Relaxed structures: TiSi2

Films of TiSi2 with (11-20) faces were cut to different thicknesses. Each has the bulk's composition, and bare surfaces. The in-plane lattice was held at the bulk's, and all atoms relaxed.

The (11-20) surface of TiSi2 (P6222), 3.9 Å film, relaxed in r2SCAN:
15
Lattice="6.5611 0 0 0 8.1491 0 0 0 15.3949" pbc="T T F"
Ti 2.183 2.056 6.478
Ti 0.004 6.093 6.478
Si 0.033 0.692 6.611
Si 2.154 7.457 6.611
Si 6.491 3.434 6.673
Si 2.257 4.715 6.673
Ti 4.374 0 7.697
Si 4.374 2.477 7.697
Si 4.374 5.672 7.697
Si 2.257 3.434 8.722
Si 6.491 4.715 8.722
Si 2.154 0.692 8.783
Si 0.033 7.457 8.783
Ti 0.004 2.056 8.917
Ti 2.183 6.093 8.917

The (11-20) surface of TiSi2 (P6222), 3.9 Å film, relaxed in PBEsol:
15
Lattice="6.5442 0 0 0 8.1118 0 0 0 15.3949" pbc="T T F"
Ti 2.185 2.039 6.486
Ti 6.541 6.073 6.486
Si 0.021 0.703 6.615
Si 2.161 7.409 6.615
Si 6.482 3.417 6.669
Si 2.243 4.695 6.669
Ti 4.363 0 7.697
Si 4.363 2.488 7.697
Si 4.363 5.624 7.697
Si 2.243 3.417 8.726
Si 6.482 4.695 8.726
Si 2.161 0.703 8.78
Si 0.021 7.409 8.78
Ti 6.541 2.039 8.909
Ti 2.185 6.073 8.909

The (11-20) surface of TiSi2 (P6222), 6.2 Å film, relaxed in r2SCAN:
24
Lattice="6.5611 0 0 0 8.1491 0 0 0 17.7363" pbc="T T F"
Si 0.04 0.683 6.542
Si 2.147 7.466 6.542
Ti 2.178 2.023 6.57
Ti 0.009 6.126 6.57
Si 6.537 3.412 6.66
Si 2.212 4.737 6.66
Ti 4.374 0 7.66
Si 4.378 2.685 7.73
Si 4.37 5.464 7.73
Si 2.193 3.458 8.83
Si 6.555 4.691 8.83
Si 2.193 0.617 8.907
Ti 0.044 2.037 8.868
Ti 2.143 6.112 8.868
Si 6.555 7.532 8.907
Si 4.378 1.39 10.007
Si 4.37 6.759 10.007
Ti 4.374 4.075 10.076
Si 6.537 0.662 11.077
Si 2.212 7.487 11.077
Ti 2.178 2.052 11.167
Si 0.04 3.391 11.194
Si 2.147 4.758 11.194
Ti 0.009 6.097 11.167

The (11-20) surface of TiSi2 (P6222), 6.2 Å film, relaxed in PBEsol:
24
Lattice="6.5442 0 0 0 8.1118 0 0 0 17.7363" pbc="T T F"
Si 0.025 0.691 6.557
Ti 2.173 2.007 6.571
Ti 0.008 6.105 6.571
Si 2.156 7.421 6.557
Si 6.52 3.403 6.666
Si 2.205 4.709 6.666
Ti 4.363 0 7.675
Si 4.362 2.673 7.725
Si 4.364 5.439 7.725
Si 2.184 3.426 8.84
Si 6.542 4.686 8.84
Si 2.184 0.63 8.896
Ti 0.034 2.028 8.868
Ti 2.147 6.084 8.868
Si 6.542 7.481 8.896
Si 4.362 1.383 10.012
Si 4.364 6.729 10.012
Ti 4.363 4.056 10.061
Si 6.52 0.653 11.071
Si 2.205 7.459 11.071
Ti 2.173 2.049 11.166
Si 0.025 3.365 11.179
Si 2.156 4.747 11.179
Ti 0.008 6.063 11.166

The (11-20) surface of TiSi2 (P6222), 8.6 Å film, relaxed in r2SCAN:
33
Lattice="6.5611 0 0 0 8.1491 0 0 0 20.0778" pbc="T T F"
Ti 2.142 2.045 6.53
Ti 0.045 6.104 6.53
Si 0.037 0.64 6.557
Si 2.15 7.509 6.557
Si 6.493 3.473 6.701
Si 2.255 4.676 6.701
Ti 4.374 0 7.633
Si 4.348 2.666 7.696
Si 4.4 5.483 7.696
Si 2.176 3.414 8.836
Si 0.011 4.735 8.836
Si 2.187 0.661 8.883
Ti 6.555 2.045 8.878
Ti 2.193 6.104 8.878
Si 0 7.489 8.883
Si 4.374 1.299 10.039
Ti 4.374 4.075 10.039
Si 4.374 6.85 10.039
Si 0 0.661 11.195
Ti 2.193 2.045 11.2
Si 0.011 3.414 11.241
Si 2.176 4.735 11.241
Ti 6.555 6.104 11.2
Si 2.187 7.489 11.195
Ti 4.374 0 12.445
Si 4.4 2.666 12.382
Si 4.348 5.483 12.382
Si 2.255 3.473 13.376
Si 6.493 4.676 13.376
Si 2.15 0.64 13.521
Ti 0.045 2.045 13.548
Ti 2.142 6.104 13.548
Si 0.037 7.509 13.521

The (11-20) surface of TiSi2 (P6222), 8.6 Å film, relaxed in PBEsol:
33
Lattice="6.5442 0 0 0 8.1118 0 0 0 20.0778" pbc="T T F"
Ti 2.15 2.026 6.54
Ti 0.032 6.086 6.54
Si 0.029 0.661 6.578
Si 2.152 7.451 6.578
Si 6.493 3.446 6.701
Si 2.233 4.665 6.701
Ti 4.363 0 7.642
Si 4.344 2.655 7.701
Si 4.382 5.457 7.701
Si 2.173 3.393 8.844
Si 0.009 4.719 8.844
Si 2.181 0.662 8.885
Ti 6.54 2.037 8.886
Ti 2.186 6.075 8.886
Si 0 7.45 8.885
Si 4.363 1.302 10.039
Ti 4.363 4.056 10.039
Si 4.363 6.81 10.039
Si 0 0.662 11.193
Ti 2.186 2.037 11.191
Si 0.009 3.393 11.234
Si 2.173 4.719 11.234
Ti 6.54 6.075 11.191
Si 2.181 7.45 11.193
Ti 4.363 0 12.436
Si 4.382 2.655 12.377
Si 4.344 5.457 12.377
Si 2.233 3.446 13.376
Si 6.493 4.665 13.376
Si 2.152 0.661 13.5
Ti 0.032 2.026 13.538
Ti 2.15 6.086 13.538
Si 0.029 7.451 13.5
